Relaxed structures: Pm-3m ScPt3(100) on R-3m Th3N4(0001)

5 cells of ScPt3(100) on 6 of Th3N4(0001), with [010] along [1-210]; the film is strained by +1.3% and −2.5% in the plane and +1.0% along its normal. The learned potential PET-MAD placed the film on the substrate, for up to three pairs of terminations. DFT then relaxed up to 6 Å on each side of the interface, with the rest of the substrate held and the rest of the film rigid, and the same atoms of each slab alone.

The interface (48 N, 45 Pt, 15 Sc and 36 Th atoms), relaxed in r2SCAN+rVV10:
144
Lattice="3.872 0 0 0 20.1196 0 0 0 43.2" pbc="T T F"
N 1.919 1.102 7.373
N 3.855 4.456 7.373
N 1.919 7.809 7.373
N 3.855 11.162 7.373
N 1.919 14.515 7.373
N 3.855 17.869 7.373
Th 3.855 2.219 7.944
Th 1.919 5.572 7.944
Th 3.855 8.925 7.944
Th 1.919 12.279 7.944
Th 3.855 15.632 7.944
Th 1.919 18.985 7.944
N 0.005 -0.002 9.766
N 1.941 3.352 9.766
N 0.005 6.705 9.766
N 1.941 10.058 9.766
N 0.005 13.411 9.766
N 1.941 16.765 9.766
Th 1.921 1.105 10.976
Th 3.857 4.458 10.976
Th 1.921 7.812 10.976
Th 3.857 11.165 10.976
Th 1.921 14.518 10.976
Th 3.857 17.872 10.976
N 0 2.235 12.16
N 1.936 5.589 12.16
N 0 8.942 12.16
N 1.936 12.295 12.16
N 0 15.648 12.16
N 1.936 19.002 12.16
Th 0 0 14.003
Th 1.936 3.353 14.003
Th 0 6.706 14.003
Th 1.936 10.06 14.003
Th 0 13.413 14.003
Th 1.936 16.766 14.003
N 1.936 1.118 14.579
N 0 4.471 14.579
N 1.936 7.824 14.579
N 0 11.177 14.579
N 1.936 14.531 14.579
N 0 17.884 14.579
N 0 0 16.455
N 1.936 3.353 16.455
N 0 6.706 16.455
N 1.936 10.06 16.455
N 0 13.413 16.455
N 1.936 16.766 16.455
Th 1.936 1.118 17.03
Th 0 4.471 17.03
Th 1.936 7.824 17.03
Th 0 11.177 17.03
Th 1.936 14.531 17.03
Th 0 17.884 17.03
N 0 2.235 18.874
N 1.936 5.589 18.874
N 0 8.942 18.874
N 1.936 12.295 18.874
N 0 15.648 18.874
N 1.936 19.002 18.874
Th 1.937 3.351 19.991
Th 0 6.712 20.028
Th 0.001 13.397 19.988
Th 1.936 16.759 20.029
Th 0.001 0.084 20.174
Th 1.937 10.111 20.192
N 1.936 1.308 21.122
N 0 11.386 21.127
N 1.937 7.512 21.332
N 0 4.431 21.363
N 1.935 14.538 21.407
N 0.001 17.53 21.382
N 1.936 10.029 22.75
N 0 20.105 22.796
Th 1.936 5.577 22.997
Th 1.936 12.291 23.033
Th 0.001 15.643 23.025
Th 0 2.25 23.054
Th 1.936 18.948 23.149
Th 0 8.885 23.212
N 3.871 13.392 23.747
N 1.936 3.36 23.757
N 0 6.581 23.753
N 1.937 16.701 23.863
Pt 3.866 6.075 25.746
Pt 1.931 3.923 25.756
Pt 1.93 8.024 25.82
Pt 3.866 13.822 25.759
Pt 1.931 15.912 25.762
Pt 3.866 18.038 25.817
Pt 3.866 1.813 25.949
Pt 3.866 9.994 25.904
Pt 1.93 20.024 25.862
Pt 1.93 11.898 25.952
Sc 3.866 3.922 27.74
Sc 3.866 15.971 27.739
Pt 1.93 1.913 27.843
Pt 1.931 5.832 27.767
Sc 3.866 7.895 27.786
Pt 1.93 9.912 27.834
Pt 1.931 14.045 27.789
Pt 1.93 17.961 27.783
Sc 3.866 19.957 27.833
Sc 3.866 11.986 27.868
Pt 3.866 1.89 29.803
Pt 1.93 3.903 29.817
Pt 3.866 5.908 29.776
Pt 1.93 7.905 29.779
Pt 3.866 9.924 29.81
Pt 1.93 11.955 29.802
Pt 3.866 13.977 29.788
Pt 1.93 15.98 29.805
Pt 3.866 17.973 29.79
Pt 1.93 19.986 29.814
Pt 1.93 1.888 31.792
Sc 3.865 3.897 31.795
Pt 1.93 5.912 31.792
Sc 3.865 7.921 31.795
Pt 1.93 9.936 31.792
Sc 3.865 11.945 31.795
Pt 1.93 13.96 31.792
Sc 3.865 15.968 31.795
Pt 1.93 17.983 31.792
Sc 3.865 19.992 31.795
Pt 3.867 1.886 33.801
Pt 1.93 3.899 33.806
Pt 3.867 5.91 33.801
Pt 1.93 7.923 33.806
Pt 3.867 9.933 33.801
Pt 1.93 11.947 33.806
Pt 3.867 13.957 33.801
Pt 1.93 15.971 33.806
Pt 3.867 17.981 33.801
Pt 1.93 19.995 33.806
Pt 1.928 1.885 35.766
Pt 1.928 5.909 35.766
Pt 1.928 9.933 35.766
Pt 1.928 13.957 35.766
Pt 1.928 17.981 35.766
Sc 3.867 3.897 35.852
Sc 3.867 7.921 35.852
Sc 3.867 11.945 35.852
Sc 3.867 15.969 35.852
Sc 3.867 19.993 35.852

The strained slab of Pm-3m ScPt3(100) alone (45 Pt and 15 Sc atoms), relaxed in r2SCAN+rVV10:
60
Lattice="3.872 0 0 0 20.1196 0 0 0 23.04" pbc="T T F"
Pt 3.858 1.93 6.543
Pt 1.922 3.942 6.536
Pt 3.858 5.954 6.543
Pt 1.922 7.966 6.536
Pt 3.858 9.978 6.543
Pt 1.922 11.99 6.536
Pt 3.858 14.002 6.542
Pt 1.922 16.014 6.536
Pt 3.858 18.026 6.543
Pt 1.922 20.038 6.536
Sc 3.858 3.942 8.408
Sc 3.859 7.966 8.408
Sc 3.858 11.99 8.409
Sc 3.859 16.014 8.408
Sc 3.858 20.038 8.409
Pt 1.922 1.931 8.461
Pt 1.922 5.955 8.461
Pt 1.922 9.979 8.461
Pt 1.922 14.002 8.461
Pt 1.922 18.026 8.461
Pt 3.858 1.931 10.436
Pt 3.858 5.955 10.436
Pt 3.858 9.979 10.436
Pt 3.858 14.003 10.436
Pt 3.858 18.026 10.436
Pt 1.922 3.943 10.457
Pt 1.922 7.967 10.457
Pt 1.922 11.991 10.457
Pt 1.922 16.015 10.457
Pt 1.922 20.039 10.457
Pt 1.923 1.933 12.433
Sc 3.858 3.942 12.436
Pt 1.923 5.957 12.433
Sc 3.858 7.966 12.436
Pt 1.923 9.981 12.433
Sc 3.858 11.99 12.436
Pt 1.923 14.005 12.433
Sc 3.858 16.014 12.436
Pt 1.923 18.029 12.433
Sc 3.858 20.038 12.436
Pt 3.86 1.931 14.443
Pt 1.923 3.944 14.448
Pt 3.86 5.955 14.443
Pt 1.923 7.968 14.448
Pt 3.86 9.978 14.443
Pt 1.923 11.992 14.448
Pt 3.86 14.002 14.443
Pt 1.923 16.016 14.448
Pt 3.86 18.026 14.443
Pt 1.923 20.04 14.448
Pt 1.921 1.93 16.408
Pt 1.921 5.954 16.408
Pt 1.921 9.978 16.408
Pt 1.921 14.002 16.408
Pt 1.921 18.026 16.408
Sc 3.86 3.942 16.494
Sc 3.86 7.966 16.494
Sc 3.86 11.99 16.494
Sc 3.86 16.014 16.494
Sc 3.86 20.038 16.494

The interface (48 N, 45 Pt, 15 Sc and 36 Th atoms), relaxed in r2SCAN+rVV10:
144
Lattice="3.872 0 0 0 20.1196 0 0 0 43.2" pbc="T T F"
N 1.919 1.102 7.416
N 3.855 4.456 7.416
N 1.919 7.809 7.416
N 3.855 11.162 7.416
N 1.919 14.515 7.416
N 3.855 17.869 7.416
Th 3.855 2.219 7.987
Th 1.919 5.572 7.987
Th 3.855 8.925 7.987
Th 1.919 12.279 7.987
Th 3.855 15.632 7.987
Th 1.919 18.985 7.987
N 0.005 -0.002 9.81
N 1.941 3.352 9.81
N 0.005 6.705 9.81
N 1.941 10.058 9.81
N 0.005 13.411 9.81
N 1.941 16.765 9.81
Th 1.921 1.105 11.02
Th 3.857 4.458 11.02
Th 1.921 7.812 11.02
Th 3.857 11.165 11.02
Th 1.921 14.518 11.02
Th 3.857 17.872 11.02
N 0 2.235 12.203
N 1.936 5.589 12.203
N 0 8.942 12.203
N 1.936 12.295 12.203
N 0 15.648 12.203
N 1.936 19.002 12.203
Th 0 0 14.047
Th 1.936 3.353 14.047
Th 0 6.706 14.047
Th 1.936 10.06 14.047
Th 0 13.413 14.047
Th 1.936 16.766 14.047
N 1.936 1.118 14.623
N 0 4.471 14.623
N 1.936 7.824 14.623
N 0 11.177 14.623
N 1.936 14.531 14.623
N 0 17.884 14.623
N 0 0 16.498
N 1.936 3.353 16.498
N 0 6.706 16.498
N 1.936 10.06 16.498
N 0 13.413 16.498
N 1.936 16.766 16.498
Th 1.936 1.118 17.074
Th 0 4.471 17.074
Th 1.936 7.824 17.074
Th 0 11.177 17.074
Th 1.936 14.531 17.074
Th 0 17.884 17.074
N 0 2.235 18.918
N 1.936 5.589 18.918
N 0 8.942 18.918
N 1.936 12.295 18.918
N 0 15.648 18.918
N 1.936 19.002 18.918
Th 1.941 10.027 20.045
Th 0.036 6.668 20.066
Th 3.839 13.388 20.052
Th 1.984 16.875 20.142
Th 3.791 0.055 20.201
Th 1.909 3.337 20.18
N 1.747 1.219 21.198
N 0.089 17.863 21.192
N 0.225 4.713 21.363
N 1.934 7.885 21.396
N 0.003 11.097 21.384
N 1.882 14.12 21.458
Th 0.006 9.012 23.047
Th 1.774 12.217 23.092
Th 0.195 15.375 23.113
Th 1.948 5.687 23.152
Th 0.343 2.182 23.324
Th 1.385 18.766 23.28
N 2.17 16.531 23.427
N 2.337 3.497 23.63
N 3.284 20.107 23.589
N 1.964 9.991 23.967
N 3.829 6.931 24.062
N 3.688 13.084 24.081
Sc 2.867 0.008 25.809
Pt 0.743 5.9 25.831
Pt 0.872 10.019 25.838
Pt 0.774 14.111 25.769
Sc 2.573 16.267 25.807
Sc 2.628 3.824 25.853
Sc 2.737 7.95 25.914
Sc 2.921 12.02 25.975
Pt 0.79 18.162 26.019
Pt 0.77 1.931 26.11
Pt 2.675 6.001 27.847
Pt 2.708 14.054 27.818
Pt 0.756 16.016 27.837
Pt 0.75 4.027 27.901
Pt 0.795 8.013 27.857
Pt 2.8 10.009 27.868
Pt 0.851 12.031 27.884
Pt 2.715 1.976 27.998
Pt 2.717 18.062 27.952
Pt 0.801 20.067 28.006
Pt 0.784 1.996 29.935
Sc 2.704 4.014 29.907
Pt 0.762 6.02 29.892
Sc 2.728 8.006 29.888
Pt 0.825 10.017 29.9
Sc 2.747 12.034 29.891
Pt 0.777 14.031 29.881
Sc 2.71 16.028 29.881
Pt 0.781 18.021 29.917
Sc 2.729 20.067 29.942
Pt 2.722 1.969 31.891
Pt 0.786 3.982 31.892
Pt 2.722 5.993 31.891
Pt 0.786 8.005 31.892
Pt 2.722 10.017 31.891
Pt 0.786 12.029 31.892
Pt 2.722 14.041 31.891
Pt 0.786 16.053 31.892
Pt 2.722 18.065 31.891
Pt 0.786 20.077 31.892
Pt 0.786 1.97 33.868
Sc 2.724 3.983 33.929
Pt 0.786 5.994 33.868
Sc 2.724 8.007 33.929
Pt 0.786 10.018 33.868
Sc 2.724 12.03 33.929
Pt 0.786 14.042 33.868
Sc 2.724 16.054 33.929
Pt 0.786 18.066 33.868
Sc 2.724 20.078 33.929
Pt 2.723 1.968 35.804
Pt 0.786 3.98 35.799
Pt 2.723 5.992 35.804
Pt 0.786 8.004 35.799
Pt 2.723 10.016 35.804
Pt 0.786 12.028 35.799
Pt 2.723 14.04 35.804
Pt 0.786 16.052 35.799
Pt 2.723 18.064 35.804
Pt 0.786 20.076 35.799

The strained slab of Pm-3m ScPt3(100) alone (45 Pt and 15 Sc atoms), relaxed in r2SCAN+rVV10:
60
Lattice="3.872 0 0 0 20.1196 0 0 0 23.04" pbc="T T F"
Sc 2.757 0.068 6.597
Sc 2.757 4.092 6.597
Sc 2.757 8.116 6.597
Sc 2.757 12.14 6.597
Sc 2.757 16.164 6.597
Pt 0.821 2.08 6.652
Pt 0.821 6.104 6.652
Pt 0.821 10.128 6.652
Pt 0.821 14.152 6.652
Pt 0.821 18.176 6.652
Pt 0.821 0.068 8.599
Pt 2.756 2.08 8.599
Pt 0.821 4.092 8.599
Pt 2.756 6.104 8.599
Pt 0.821 8.116 8.599
Pt 2.756 10.128 8.599
Pt 0.821 12.14 8.599
Pt 2.756 14.152 8.599
Pt 0.821 16.164 8.599
Pt 2.756 18.176 8.599
Sc 2.757 0.068 10.592
Pt 0.821 2.08 10.589
Sc 2.757 4.092 10.592
Pt 0.821 6.104 10.589
Sc 2.757 8.116 10.592
Pt 0.821 10.128 10.589
Sc 2.757 12.14 10.592
Pt 0.821 14.152 10.589
Sc 2.757 16.164 10.592
Pt 0.821 18.176 10.589
Pt 0.82 0.068 12.58
Pt 2.756 2.08 12.579
Pt 0.82 4.092 12.58
Pt 2.756 6.104 12.579
Pt 0.82 8.116 12.58
Pt 2.756 10.128 12.579
Pt 0.82 12.14 12.58
Pt 2.756 14.151 12.579
Pt 0.82 16.164 12.58
Pt 2.756 18.175 12.579
Sc 2.758 0.069 14.617
Pt 0.821 2.081 14.556
Sc 2.758 4.093 14.617
Pt 0.821 6.105 14.556
Sc 2.758 8.117 14.617
Pt 0.821 10.129 14.556
Sc 2.758 12.141 14.617
Pt 0.821 14.153 14.556
Sc 2.758 16.165 14.617
Pt 0.821 18.177 14.556
Pt 0.82 0.067 16.487
Pt 2.757 2.079 16.492
Pt 0.82 4.091 16.487
Pt 2.757 6.103 16.492
Pt 0.82 8.115 16.487
Pt 2.757 10.127 16.492
Pt 0.82 12.139 16.487
Pt 2.757 14.151 16.492
Pt 0.82 16.163 16.487
Pt 2.757 18.174 16.492
